Relaxed structures: MgMnTeO6

In MgMnTeO6, every Mn atom was replaced by Ti, Cr or Mo. Each began in the structure of MgMnTeO6, and the atoms and the lattice relaxed within its symmetry.

MgMnTeO6 (P312), spin-polarized, not the ground state, relaxed in LDA+U (VASP):
{"group": "P312", "cell": {"a": 4.945, "c": 4.446}, "sites": [["Mg", "1a", 0, 0, 0], ["Mn", "1d", "1/3", "2/3", 0.5], ["O", "6l", 0.0063, 0.3577, 0.7339], ["Te", "1f", "2/3", "1/3", 0.5]]}

MgMnTeO6 (P312), spin-polarized, not the ground state, relaxed in mBEEF (VASP):
{"group": "P312", "cell": {"a": 4.964, "c": 4.564}, "sites": [["Mg", "1a", 0, 0, 0], ["Mn", "1d", "1/3", "2/3", 0.5], ["O", "6l", 0.0037, 0.3581, 0.7279], ["Te", "1f", "2/3", "1/3", 0.5]]}

MgMnTeO6 (P312), spin-polarized, not the ground state, relaxed in HSE06 (our DFT code):
{"group": "P312", "cell": {"a": 4.952, "c": 4.555}, "sites": [["Mg", "1a", 0, 0, 0], ["Mn", "1d", "1/3", "2/3", 0.5], ["O", "6l", 0.0039, 0.3592, 0.727], ["Te", "1f", "2/3", "1/3", 0.5]]}

MgMnTeO6 (P312), spin-polarized, not the ground state, relaxed in HSEsol (our DFT code):
{"group": "P312", "cell": {"a": 4.92, "c": 4.503}, "sites": [["Mg", "1a", 0, 0, 0], ["Mn", "1d", "1/3", "2/3", 0.5], ["O", "6l", 0.0047, 0.3593, 0.7283], ["Te", "1f", "2/3", "1/3", 0.5]]}

MgTiTeO6 (P312), relaxed in mBEEF (VASP):
{"group": "P312", "cell": {"a": 5.067, "c": 4.55}, "sites": [["Mg", "1a", 0, 0, 0], ["O", "6l", 0.3578, 0.006, 0.7295], ["Te", "1f", "2/3", "1/3", 0.5], ["Ti", "1d", "1/3", "2/3", 0.5]]}

MgTiTeO6 (P312), relaxed in HSE06 (our DFT code):
{"group": "P312", "cell": {"a": 5.057, "c": 4.545}, "sites": [["Mg", "1a", 0, 0, 0], ["O", "6l", 0.359, 0.0059, 0.7287], ["Te", "1f", "2/3", "1/3", 0.5], ["Ti", "1d", "1/3", "2/3", 0.5]]}

MgTiTeO6 (P312), relaxed in HSEsol (our DFT code):
{"group": "P312", "cell": {"a": 5.027, "c": 4.491}, "sites": [["Mg", "1a", 0, 0, 0], ["O", "6l", 0.3585, 0.0057, 0.7302], ["Te", "1f", "2/3", "1/3", 0.5], ["Ti", "1d", "1/3", "2/3", 0.5]]}

MgCrTeO6 (P312), spin-polarized, relaxed in r2SCAN (our DFT code):
{"group": "P312", "cell": {"a": 5.0, "c": 4.493}, "sites": [["Cr", "1d", "1/3", "2/3", 0.5], ["Mg", "1a", 0, 0, 0], ["O", "6l", 0.0021, 0.3542, 0.7301], ["Te", "1f", "2/3", "1/3", 0.5]]}

MgCrTeO6 (P312), spin-polarized, relaxed in mBEEF (VASP):
{"group": "P312", "cell": {"a": 5.006, "c": 4.51}, "sites": [["Cr", "1d", "1/3", "2/3", 0.5], ["Mg", "1a", 0, 0, 0], ["O", "6l", 0.3536, 0, 0.7298], ["Te", "1f", "2/3", "1/3", 0.5]]}

MgCrTeO6 (P312), spin-polarized, relaxed in HSE06 (our DFT code):
{"group": "P312", "cell": {"a": 4.977, "c": 4.529}, "sites": [["Cr", "1d", "1/3", "2/3", 0.5], ["Mg", "1a", 0, 0, 0], ["O", "6l", 0.0021, 0.3554, 0.7269], ["Te", "1f", "2/3", "1/3", 0.5]]}

MgCrTeO6 (P312), spin-polarized, relaxed in HSEsol (our DFT code):
{"group": "P312", "cell": {"a": 4.946, "c": 4.476}, "sites": [["Cr", "1d", "1/3", "2/3", 0.5], ["Mg", "1a", 0, 0, 0], ["O", "6l", 0.0028, 0.3554, 0.7282], ["Te", "1f", "2/3", "1/3", 0.5]]}

MgMoTeO6 (P312), unstable to distortion according to a learned potential, relaxed in LDA+U (VASP):
{"group": "P312", "cell": {"a": 5.254, "c": 4.335}, "sites": [["Mg", "1a", 0, 0, 0], ["Mo", "1d", "1/3", "2/3", 0.5], ["O", "6l", 0.0245, 0.3558, 0.74], ["Te", "1f", "2/3", "1/3", 0.5]]}

MgMoTeO6 (P312), unstable to distortion according to a learned potential, relaxed in r2SCAN (our DFT code):
{"group": "P312", "cell": {"a": 5.269, "c": 4.434}, "sites": [["Mg", "1a", 0, 0, 0], ["Mo", "1d", "1/3", "2/3", 0.5], ["O", "6l", 0.0223, 0.3565, 0.7356], ["Te", "1f", "2/3", "1/3", 0.5]]}

MgMoTeO6 (P312), unstable to distortion according to a learned potential, relaxed in mBEEF (VASP):
{"group": "P312", "cell": {"a": 5.258, "c": 4.476}, "sites": [["Mg", "1a", 0, 0, 0], ["Mo", "1d", "1/3", "2/3", 0.5], ["O", "6l", 0.0237, 0.3572, 0.7337], ["Te", "1f", "2/3", "1/3", 0.5]]}

MgMoTeO6 (P312), unstable to distortion according to a learned potential, relaxed in HSE06 (our DFT code):
{"group": "P312", "cell": {"a": 5.251, "c": 4.468}, "sites": [["Mg", "1a", 0, 0, 0], ["Mo", "1d", "1/3", "2/3", 0.5], ["O", "6l", 0.0248, 0.3587, 0.7327], ["Te", "1f", "2/3", "1/3", 0.5]]}

MgMoTeO6 (P312), unstable to distortion according to a learned potential, relaxed in HSEsol (our DFT code):
{"group": "P312", "cell": {"a": 5.223, "c": 4.403}, "sites": [["Mg", "1a", 0, 0, 0], ["Mo", "1d", "1/3", "2/3", 0.5], ["O", "6l", 0.024, 0.358, 0.7344], ["Te", "1f", "2/3", "1/3", 0.5]]}

MgMoTeO6 (P312), held on the lattice of MgMnTeO6, relaxed in PBEsol (our DFT code):
{"group": "P312", "cell": {"a": 4.969, "c": 4.538}, "sites": [["Mg", "1a", 0, 0, 0], ["Mo", "1d", "1/3", "2/3", 0.5], ["O", "6l", 0.0196, 0.3484, 0.74], ["Te", "1f", "2/3", "1/3", 0.5]]}

MgMoTeO6 (P312), held on the lattice of MgMnTeO6, relaxed in r2SCAN (our DFT code):
{"group": "P312", "cell": {"a": 4.965, "c": 4.535}, "sites": [["Mg", "1a", 0, 0, 0], ["Mo", "1d", "1/3", "2/3", 0.5], ["O", "6l", 0.0136, 0.3465, 0.7384], ["Te", "1f", "2/3", "1/3", 0.5]]}

MgMoTeO6 (P312), held on the lattice of MgMnTeO6, relaxed in mBEEF (VASP):
{"group": "P312", "cell": {"a": 4.964, "c": 4.564}, "sites": [["Mg", "1a", 0, 0, 0], ["Mo", "1d", "1/3", "2/3", 0.5], ["O", "6l", 0.0173, 0.3477, 0.737], ["Te", "1f", "2/3", "1/3", 0.5]]}

MgMoTeO6 (P312), held on the lattice of MgMnTeO6, relaxed in HSE06 (our DFT code):
{"group": "P312", "cell": {"a": 4.951, "c": 4.556}, "sites": [["Mg", "1a", 0, 0, 0], ["Mo", "1d", "1/3", "2/3", 0.5], ["O", "6l", 0.0179, 0.3484, 0.736], ["Te", "1f", "2/3", "1/3", 0.5]]}

MgMoTeO6 (P312), held on the lattice of MgMnTeO6, relaxed in HSEsol (our DFT code):
{"group": "P312", "cell": {"a": 4.919, "c": 4.504}, "sites": [["Mg", "1a", 0, 0, 0], ["Mo", "1d", "1/3", "2/3", 0.5], ["O", "6l", 0.0163, 0.3474, 0.7374], ["Te", "1f", "2/3", "1/3", 0.5]]}
